Orthorhombic Cu2In4SbPSe4 from first principles

This crystal was modelled from CuIn2SbTe2 (I-4m2; itself a constructed crystal) by replacing 50% of the Sb by Bi in an ordered pattern, then replacing Bi by P, then replacing Te by Se.

How was it computed?
Structure relaxed by r2SCAN in our DFT code. Also run on that structure: the hybrid HSE06 (VASP). Relaxed separately: PBEsol (our DFT code).

Computing times, on virtual CPUs of a shared AMD EPYC server
Method | k-points | One run
r2SCAN (our DFT code) | 4×4×4 | 2 min on 1 CPU
PBEsol (our DFT code) | 4×4×4 | 92 s on 1 CPU
revTPSS (VASP) | 4×4×4 | not given
HSE06 (VASP) | 2×2×2 | not given
N12-SX (VASP) | 2×2×2 | not given
One run is the wall time to compute the 12-atom cell from scratch, at fixed geometry with those k-points, plus any analysis of its bands, orbitals and charges, which differs between methods.

Spin-orbit coupling is left out of the properties listed below, though the crystal holds Sb. The formation energy's elemental references include orthorhombic P.

Where are the atoms?
The crystal is orthorhombic (C222). Its primitive cell in fractional coordinates:
a, b, c = 6.015, 6.019, 9.264 Å; α, β, γ = 108.96°, 90°, 90°
Cu 0.0033 0 0
Cu 0.4967 0.5 0
In 0.9852 0.3269 0.6823
In 0.5148 0.8554 0.6823
In 0.5148 0.1446 0.3177
In 0.9852 0.6731 0.3177
P 0.75 0 0.5
Sb 0.25 0.5 0.5
Se 0.75 0.3184 0.1367
Se 0.25 0.8197 0.1393
Se 0.75 0.6816 0.8633
Se 0.25 0.1803 0.8607

What does the calculation predict?
Property | Method and value
Band gap (eV) | r2SCAN gives 0.00, HSE06 gives 0.46, PBEsol gives 0.00
Formation energy (eV/atom) | r2SCAN gives −0.442, PBEsol gives −0.286
Volume per atom (Å³) | r2SCAN gives 26.43, PBEsol gives 25.91
Bulk modulus (GPa) | PBEsol gives 59
Shear modulus (GPa) | PBEsol gives 23
Debye temperature from elasticity (K) | PBEsol gives 226

It has no band gap in r2SCAN.

What is known of its stability?
At 0 K, r2SCAN finds no imaginary vibration at the zone centre.